Relaxed structures: Cmcm FeAl6(001) on Pmc21 InGaN2(010) [wurtzite (10-10)]

3 cells of FeAl6(001) on 4 of InGaN2(010), with [010] along [100]; the film is strained by +4.6% and −1.4% in the plane and −1.7% along its normal. The learned potential PET-MAD placed the film on the substrate, for up to three pairs of terminations. DFT then relaxed up to 6 Å on each side of the interface, with the rest of the substrate held and the rest of the film rigid, and the same atoms of each slab alone.

The strained slab of Cmcm FeAl6(001) alone (54 Al and 9 Fe atoms), relaxed in r2SCAN+rVV10:
63
Lattice="-6.6822 0 0 -3.3411 -10.8993 0 0 0 25.6" pbc="T T F"
Al -6.866 -8.321 6.507
Al -5.841 -10.669 7.1
Al -2.635 -7.09 7.167
Al -4.97 -5.73 8.161
Al -4.958 -1.207 8.238
Al -1.735 -2.097 8.349
Al -4.816 -8.405 8.408
Al -1.701 -4.806 8.441
Fe -3.857 -10.748 8.524
Al -8.387 -9.456 8.508
Fe -7.186 -7.117 8.47
Fe -3.806 -3.48 8.527
Al -6.066 -3.458 9.204
Al -5.877 -10.747 9.782
Al -2.498 -7.086 9.844
Al -6.87 -8.372 10.549
Al -6.79 -5.796 10.503
Al -3.686 -4.741 10.527
Al -3.644 -2.213 10.527
Al -6.872 -1.162 10.516
Al -3.582 -9.483 10.576
Al -7.917 -10.736 11.329
Al -1.198 -3.489 11.279
Al -4.546 -7.114 11.372
Fe -9.946 -10.744 12.687
Al -5.478 -9.428 12.687
Al -8.837 -8.421 12.684
Fe -6.605 -7.111 12.687
Al -2.137 -5.795 12.687
Al -5.496 -4.787 12.684
Fe -3.264 -3.478 12.687
Al -5.478 -2.162 12.687
Al -2.155 -1.154 12.684
Al -7.901 -10.757 14.024
Al -4.559 -7.124 14.024
Al -1.218 -3.491 14.024
Al -3.553 -9.474 14.806
Al -6.91 -8.39 14.796
Al -6.894 -5.84 14.806
Al -3.569 -4.757 14.796
Al -3.553 -2.207 14.806
Al -6.91 -1.124 14.796
Al -5.9 -10.741 15.68
Al -2.559 -7.108 15.68
Al -5.9 -3.475 15.68
Fe -3.827 -10.751 16.9
Al -8.286 -9.419 16.905
Al -4.942 -8.443 16.928
Fe -7.168 -7.118 16.9
Al -4.945 -5.786 16.905
Al -1.601 -4.81 16.928
Fe -3.827 -3.485 16.9
Al -1.604 -2.153 16.905
Al -4.942 -1.177 16.928
Al -5.891 -10.75 18.451
Al -2.55 -7.117 18.451
Al -5.891 -3.484 18.451
Al -3.441 -9.491 19.055
Al -6.841 -8.409 19.066
Al -6.782 -5.858 19.055
Al -3.5 -4.776 19.066
Al -3.441 -2.225 19.055
Al -6.841 -1.143 19.066

The interface (54 Al, 9 Fe, 32 Ga, 32 In and 64 N atoms), relaxed in r2SCAN+rVV10:
191
Lattice="-6.6822 0 0 -3.3411 -10.8993 0 0 0 50.4" pbc="T T F"
N -6.681 -7.681 7.6
N -3.34 -7.681 7.6
N -6.681 -2.232 7.6
N -3.34 -2.232 7.6
In -6.683 -5.652 7.826
In -3.342 -5.652 7.826
In -6.683 -0.203 7.826
In -3.342 -0.203 7.826
Ga -8.351 -8.185 8.439
Ga -5.01 -8.185 8.439
Ga -5.01 -2.736 8.439
Ga -1.669 -2.736 8.439
N -8.354 -10.123 8.641
N -5.013 -10.123 8.641
N -5.013 -4.673 8.641
N -1.672 -4.673 8.641
N -8.353 -7.396 10.292
N -5.012 -7.396 10.292
N -5.012 -1.946 10.292
N -1.671 -1.946 10.292
Ga -8.353 -5.466 10.464
Ga -5.012 -5.466 10.464
Ga -5.011 -0.017 10.464
Ga -1.67 -0.017 10.464
N -6.682 -10.333 11.316
N -3.341 -10.333 11.316
N -6.682 -4.883 11.316
N -3.341 -4.883 11.316
In -6.682 -8.159 11.361
In -3.341 -8.159 11.361
In -6.682 -2.709 11.361
In -3.341 -2.709 11.361
In -6.682 -5.451 13.398
In -3.341 -5.451 13.398
In -3.341 -0.001 13.398
In 0 -0.001 13.398
N -6.682 -7.621 13.463
N -3.341 -7.621 13.463
N -6.682 -2.172 13.463
N -3.341 -2.172 13.463
Ga -8.353 -8.182 14.372
Ga -5.012 -8.182 14.372
Ga -5.012 -2.732 14.372
Ga -1.671 -2.732 14.372
N -8.353 -10.126 14.471
N -5.012 -10.126 14.471
N -5.012 -4.676 14.471
N -1.671 -4.676 14.471
N -8.353 -7.401 16.149
N -5.012 -7.401 16.149
N -5.012 -1.951 16.149
N -1.671 -1.951 16.149
Ga -8.353 -5.457 16.248
Ga -5.012 -5.457 16.248
Ga -5.012 -0.007 16.248
Ga -1.671 -0.007 16.248
N -6.682 -10.346 17.157
N -3.341 -10.346 17.157
In -6.682 -8.176 17.222
In -3.341 -8.176 17.222
N -6.682 -4.896 17.157
N -3.341 -4.896 17.157
In -6.682 -2.726 17.222
In -3.341 -2.726 17.222
In -6.682 -5.451 19.246
In -3.341 -5.451 19.246
In -3.341 -0.001 19.246
In 0 -0.001 19.246
N -6.682 -7.621 19.312
N -3.341 -7.621 19.312
N -6.682 -2.172 19.312
N -3.341 -2.172 19.312
Ga -8.353 -8.182 20.221
Ga -5.012 -8.182 20.221
Ga -5.012 -2.732 20.221
Ga -1.671 -2.732 20.221
N -8.353 -10.126 20.32
N -5.012 -10.126 20.32
N -5.012 -4.676 20.32
N -1.671 -4.676 20.32
N -8.353 -7.401 21.997
N -5.012 -7.401 21.997
N -5.012 -1.951 21.997
N -1.671 -1.951 21.997
Ga -8.353 -5.457 22.096
Ga -5.012 -5.457 22.096
Ga -5.012 -0.007 22.096
Ga -1.671 -0.007 22.096
N -6.682 -10.346 23.005
N -3.341 -10.346 23.005
N -6.682 -4.896 23.005
N -3.341 -4.896 23.005
In -6.682 -8.176 23.071
In -3.341 -8.176 23.071
In -6.682 -2.726 23.071
In -3.341 -2.726 23.071
In -3.369 -10.883 25.122
N -6.705 -7.611 25.134
In -3.361 -5.454 25.095
In -6.7 -5.442 25.095
N -3.364 -2.162 25.128
In -3.368 0.001 25.096
N -3.367 -7.626 25.156
N -6.706 -2.156 25.152
Ga -8.364 -8.171 26.041
Ga -5.051 -8.175 26.045
Ga -5.021 -2.723 26.032
Ga -1.709 -2.718 26.034
N -8.361 -10.109 26.201
N -5.062 -10.112 26.206
N -5.028 -4.663 26.169
N -1.693 -4.657 26.161
N -8.35 -7.361 27.782
N -5.088 -7.365 27.793
N -5.001 -1.928 27.775
N -1.756 -1.923 27.784
Ga -1.682 -5.419 27.939
Ga -8.378 -10.896 27.976
Ga -5.08 -10.894 27.989
Ga -5.052 -5.42 27.954
N -3.399 -10.286 28.829
In -6.732 -2.615 28.812
In -6.724 -8.103 28.95
In -3.388 -8.045 28.856
N -6.714 -4.859 28.863
N -3.37 -4.892 28.892
In -3.383 -2.682 28.997
N -6.735 -10.464 29.094
Al -3.29 -10.414 30.685
Al -3.186 -5.33 30.726
Al -6.615 -4.691 30.738
Al -3.53 -0.55 30.861
Al -6.069 -1.974 31.287
Al -6.862 -8.917 31.435
Al -2.711 -7.912 31.4
Al -5.311 -6.737 31.722
Al -2.066 -3.05 31.684
Al -7.919 -5.364 33.019
Al -4.497 -4.428 33.049
Al -1.167 -0.814 33.041
Al -4.511 -9.047 33.097
Fe -6.647 -10.401 33.223
Fe -6.717 -3.151 33.238
Fe -3.401 -6.688 33.297
Al -4.435 -1.781 33.336
Al -7.894 -7.955 33.598
Al -8.881 -10.386 34.256
Al -5.479 -6.684 34.438
Al -2.119 -3.119 34.42
Al -6.467 -4.385 35.342
Al -6.461 -1.821 35.326
Al -6.38 -9.13 35.37
Al -3.203 -8.025 35.379
Al -3.102 -5.449 35.358
Al -3.082 -0.751 35.362
Al -4.086 -10.378 36.167
Al -7.427 -6.745 36.167
Al -4.086 -3.112 36.167
Fe -6.129 -10.39 37.508
Al -8.361 -9.081 37.505
Al -5.002 -8.074 37.508
Fe -2.788 -6.757 37.508
Al -5.02 -5.448 37.505
Al -1.661 -4.441 37.508
Fe -6.129 -3.124 37.508
Al -1.679 -1.815 37.505
Al -5.002 -0.807 37.508
Al -4.118 -10.389 38.858
Al -7.46 -6.755 38.858
Al -4.118 -3.122 38.858
Al -6.413 -9.103 39.618
Al -3.05 -8.05 39.629
Al -3.072 -5.47 39.618
Al -6.391 -4.417 39.629
Al -6.413 -1.837 39.618
Al -3.05 -0.784 39.629
Al -8.672 -10.402 40.287
Al -5.331 -6.769 40.287
Al -1.99 -3.136 40.287
Fe -6.716 -10.393 41.655
Fe -3.375 -6.76 41.655
Fe -6.716 -3.127 41.655
Al -4.444 -9.073 41.786
Al -7.78 -8.084 41.791
Al -7.785 -5.44 41.786
Al -4.439 -4.451 41.791
Al -4.444 -1.807 41.786
Al -1.098 -0.818 41.791
Al -8.794 -10.39 42.916
Al -5.452 -6.757 42.916
Al -2.111 -3.124 42.916

The strained slab of Cmcm FeAl6(001) alone (54 Al and 9 Fe atoms), relaxed in r2SCAN+rVV10:
63
Lattice="-6.6822 0 0 -3.3411 -10.8993 0 0 0 25.6" pbc="T T F"
Al -3.397 -8.233 6.79
Al -6.739 -4.6 6.79
Al -3.397 -0.967 6.79
Al -6.124 -9.371 6.895
Al -2.783 -5.738 6.895
Al -6.123 -2.105 6.896
Al -8.906 -10.451 7.525
Al -5.565 -6.818 7.525
Al -2.224 -3.185 7.525
Al -7.918 -8.16 8.838
Al -4.577 -4.527 8.838
Al -1.236 -0.894 8.838
Fe -6.799 -10.452 9.042
Fe -3.458 -6.819 9.042
Fe -6.799 -3.186 9.042
Al -4.572 -9.124 9.153
Al -7.913 -5.491 9.153
Al -4.571 -1.858 9.153
Al -8.882 -10.427 10.267
Al -5.541 -6.794 10.266
Al -2.199 -3.161 10.267
Al -3.094 -8.033 11.149
Al -6.435 -4.4 11.149
Al -3.094 -0.767 11.149
Al -6.604 -9.114 11.155
Al -3.263 -5.481 11.155
Al -6.604 -1.848 11.155
Al -4.172 -10.363 11.969
Al -7.513 -6.73 11.969
Al -4.172 -3.097 11.969
Fe -6.215 -10.375 13.31
Al -8.448 -9.066 13.306
Al -5.088 -8.059 13.31
Fe -2.874 -6.742 13.31
Al -5.106 -5.433 13.306
Al -1.747 -4.426 13.31
Fe -6.215 -3.109 13.31
Al -1.765 -1.8 13.306
Al -5.088 -0.792 13.31
Al -4.205 -10.373 14.659
Al -7.546 -6.74 14.659
Al -4.205 -3.107 14.659
Al -6.499 -9.088 15.42
Al -3.136 -8.035 15.431
Al -3.158 -5.455 15.42
Al -6.478 -4.402 15.431
Al -6.499 -1.822 15.42
Al -3.136 -0.769 15.431
Al -8.758 -10.387 16.089
Al -5.417 -6.754 16.089
Al -2.076 -3.121 16.089
Fe -6.802 -10.378 17.457
Fe -3.461 -6.745 17.457
Fe -6.802 -3.111 17.457
Al -4.53 -9.058 17.587
Al -7.867 -8.069 17.593
Al -7.871 -5.425 17.587
Al -4.526 -4.436 17.593
Al -4.53 -1.792 17.587
Al -1.184 -0.803 17.593
Al -8.88 -10.375 18.718
Al -5.539 -6.742 18.718
Al -2.198 -3.109 18.718

The interface (54 Al, 9 Fe, 32 Ga, 32 In and 64 N atoms), relaxed in r2SCAN+rVV10:
191
Lattice="-6.6822 0 0 -3.3411 -10.8993 0 0 0 48" pbc="T T F"
N -6.681 -7.681 6.697
N -3.34 -7.681 6.697
N -6.681 -2.232 6.697
N -3.34 -2.232 6.697
In -6.683 -5.652 6.923
In -3.342 -5.652 6.923
In -6.683 -0.203 6.923
In -3.342 -0.203 6.923
Ga -8.351 -8.185 7.536
Ga -5.01 -8.185 7.536
Ga -5.01 -2.736 7.536
Ga -1.669 -2.736 7.536
N -8.354 -10.123 7.738
N -5.013 -10.123 7.738
N -5.013 -4.673 7.738
N -1.672 -4.673 7.738
N -8.353 -7.396 9.389
N -5.012 -7.396 9.389
N -5.012 -1.946 9.389
N -1.671 -1.946 9.389
Ga -8.353 -5.466 9.561
Ga -5.012 -5.466 9.561
Ga -5.011 -0.017 9.561
Ga -1.67 -0.017 9.561
N -6.682 -10.333 10.413
N -3.341 -10.333 10.413
N -6.682 -4.883 10.413
N -3.341 -4.883 10.413
In -6.682 -8.159 10.458
In -3.341 -8.159 10.458
In -6.682 -2.709 10.458
In -3.341 -2.709 10.458
In -6.682 -5.451 12.495
In -3.341 -5.451 12.495
In -3.341 -0.001 12.495
In 0 -0.001 12.495
N -6.682 -7.621 12.56
N -3.341 -7.621 12.56
N -6.682 -2.172 12.56
N -3.341 -2.172 12.56
Ga -8.353 -8.182 13.469
Ga -5.012 -8.182 13.469
Ga -5.012 -2.732 13.469
Ga -1.671 -2.732 13.469
N -8.353 -10.126 13.568
N -5.012 -10.126 13.568
N -5.012 -4.676 13.568
N -1.671 -4.676 13.568
N -8.353 -7.401 15.246
N -5.012 -7.401 15.246
N -5.012 -1.951 15.246
N -1.671 -1.951 15.246
Ga -8.353 -5.457 15.345
Ga -5.012 -5.457 15.345
Ga -5.012 -0.007 15.345
Ga -1.671 -0.007 15.345
N -6.682 -10.346 16.253
N -3.341 -10.346 16.253
In -6.682 -8.176 16.319
In -3.341 -8.176 16.319
N -6.682 -4.896 16.253
N -3.341 -4.896 16.253
In -6.682 -2.726 16.319
In -3.341 -2.726 16.319
In -6.682 -5.451 18.343
In -3.341 -5.451 18.343
In -3.341 -0.001 18.343
In 0 -0.001 18.343
N -6.682 -7.621 18.409
N -3.341 -7.621 18.409
N -6.682 -2.172 18.409
N -3.341 -2.172 18.409
Ga -8.353 -8.182 19.318
Ga -5.012 -8.182 19.318
Ga -5.012 -2.732 19.318
Ga -1.671 -2.732 19.318
N -8.353 -10.126 19.417
N -5.012 -10.126 19.417
N -5.012 -4.676 19.417
N -1.671 -4.676 19.417
N -8.353 -7.401 21.094
N -5.012 -7.401 21.094
N -5.012 -1.951 21.094
N -1.671 -1.951 21.094
Ga -8.353 -5.457 21.193
Ga -5.012 -5.457 21.193
Ga -5.012 -0.007 21.193
Ga -1.671 -0.007 21.193
N -6.682 -10.346 22.102
N -3.341 -10.346 22.102
N -6.682 -4.896 22.102
N -3.341 -4.896 22.102
In -6.682 -8.176 22.168
In -3.341 -8.176 22.168
In -6.682 -2.726 22.168
In -3.341 -2.726 22.168
In -3.353 -10.897 24.185
N -6.677 -7.607 24.229
In -3.345 -5.461 24.196
In -6.675 -5.445 24.191
In -3.347 -0.028 24.16
N -3.339 -7.63 24.274
N -6.672 -2.173 24.261
N -3.335 -2.191 24.256
Ga -8.316 -8.176 25.149
N -8.342 -10.12 25.216
N -5.043 -10.119 25.227
Ga -5.04 -8.176 25.159
Ga -5.005 -2.755 25.165
Ga -1.659 -2.741 25.163
N -5.008 -4.689 25.292
N -1.671 -4.678 25.259
N -8.244 -7.389 26.918
N -5.087 -7.397 26.931
N -4.957 -1.966 26.926
N -1.682 -1.949 26.925
Ga -8.314 -5.443 27.026
Ga -4.999 -0.019 26.956
Ga -1.728 -0.011 26.979
Ga -5.049 -5.452 27.081
N -3.365 -10.334 27.773
In -3.321 -8.081 27.89
N -6.718 -10.418 27.965
N -3.333 -4.994 27.994
N -6.695 -4.759 27.965
In -3.316 -2.77 28.074
In -6.663 -2.493 28.09
In -6.671 -8.16 28.216
Al -3.305 -10.44 29.598
Al -3.599 -0.206 29.703
Al -3.107 -5.391 29.829
Al -7.029 -4.706 29.796
Al -3.327 -8.032 30.553
Al -5.387 -6.468 30.799
Al -2.541 -2.843 30.753
Al -5.805 -1.667 30.757
Al -5.85 -9.02 30.905
Al -7.818 -7.059 31.09
Al -4.896 -4.006 31.581
Al -1.575 -0.52 31.553
Al -8.225 -9.806 31.89
Fe -6.22 -7.61 32.873
Fe -2.867 -4.066 32.937
Al -7.381 -2.766 32.909
Al -4.08 -9.109 33.018
Al -3.924 -6.372 32.985
Al -7.277 -5.346 33.048
Al -3.971 -1.593 32.976
Fe -6.289 -0.562 32.964
Al -8.354 -7.746 33.95
Al -4.884 -4.067 34.245
Al -1.59 -0.467 34.268
Al -9.143 -10.111 34.979
Al -6.106 -9.04 34.951
Al -5.9 -6.492 35.047
Al -2.563 -2.845 35.034
Al -2.58 -5.402 35.058
Al -5.96 -1.763 35.054
Al -3.577 -7.781 35.856
Al -6.918 -4.148 35.856
Al -3.577 -0.514 35.856
Al -4.503 -10.087 37.136
Al -7.844 -6.454 37.136
Al -4.503 -2.821 37.136
Al -7.851 -9.098 37.194
Fe -5.617 -7.774 37.154
Al -4.51 -5.465 37.194
Fe -2.275 -4.141 37.154
Al -1.169 -1.831 37.194
Fe -5.617 -0.508 37.154
Al -3.606 -7.778 38.595
Al -6.947 -4.145 38.595
Al -3.606 -0.512 38.595
Al -9.329 -10.151 39.263
Al -5.942 -9.062 39.264
Al -5.988 -6.518 39.263
Al -2.601 -5.429 39.264
Al -2.647 -2.885 39.263
Al -5.942 -1.796 39.264
Al -8.349 -7.797 40.457
Al -5.008 -4.164 40.457
Al -1.667 -0.531 40.457
Fe -6.105 -7.789 41.235
Fe -2.764 -4.156 41.235
Fe -6.105 -0.523 41.235
Al -7.347 -10.049 41.416
Al -4.015 -9.17 41.43
Al -4.005 -6.416 41.416
Al -7.356 -5.537 41.43
Al -7.347 -2.783 41.416
Al -4.015 -1.904 41.43

The strained slab of Cmcm FeAl6(001) alone (54 Al and 9 Fe atoms), relaxed in r2SCAN+rVV10:
63
Lattice="-6.6822 0 0 -3.3411 -10.8993 0 0 0 25.6" pbc="T T F"
Al -3.645 -0.539 7.004
Al -3.807 -7.866 7.361
Al -7.148 -4.106 7.356
Al -9.191 -10.14 7.905
Al -6.093 -9.136 7.852
Al -6.033 -6.485 7.874
Al -2.672 -5.503 7.873
Al -2.77 -2.853 7.859
Al -5.829 -1.851 7.908
Al -1.572 -0.55 8.658
Al -8.282 -7.788 8.787
Al -4.946 -4.212 8.791
Al -7.398 -2.83 10.044
Al -7.375 -10.13 10.095
Al -4.061 -9.17 10.059
Fe -6.24 -7.809 10.077
Al -4.033 -6.498 10.107
Al -7.376 -5.503 10.125
Fe -2.901 -4.192 10.078
Al -4.041 -1.874 10.121
Fe -6.283 -0.55 10.068
Al -1.628 -0.545 11.379
Al -8.24 -7.822 11.467
Al -4.897 -4.171 11.473
Al -9.285 -10.176 12.201
Al -5.943 -9.104 12.209
Al -5.915 -6.538 12.21
Al -2.604 -5.473 12.214
Al -2.564 -2.908 12.205
Al -5.983 -1.835 12.207
Al -3.609 -7.835 13.026
Al -6.95 -4.202 13.026
Al -3.609 -0.569 13.026
Al -4.535 -10.142 14.306
Fe -5.648 -7.829 14.325
Al -7.876 -6.509 14.306
Fe -2.307 -4.196 14.325
Al -4.535 -2.875 14.306
Fe -5.648 -0.563 14.325
Al -7.883 -9.152 14.364
Al -4.542 -5.519 14.364
Al -1.201 -1.886 14.364
Al -3.638 -7.832 15.766
Al -6.979 -4.199 15.766
Al -3.638 -0.566 15.766
Al -9.361 -10.206 16.433
Al -5.974 -9.117 16.434
Al -6.02 -6.572 16.433
Al -2.633 -5.484 16.434
Al -2.679 -2.939 16.433
Al -5.974 -1.85 16.434
Al -8.381 -7.852 17.627
Al -5.04 -4.219 17.627
Al -1.699 -0.586 17.627
Fe -6.137 -7.843 18.405
Fe -2.796 -4.21 18.405
Fe -6.137 -0.577 18.405
Al -7.378 -10.104 18.587
Al -4.047 -9.225 18.601
Al -4.037 -6.47 18.587
Al -7.388 -5.592 18.601
Al -7.378 -2.837 18.587
Al -4.047 -1.959 18.601
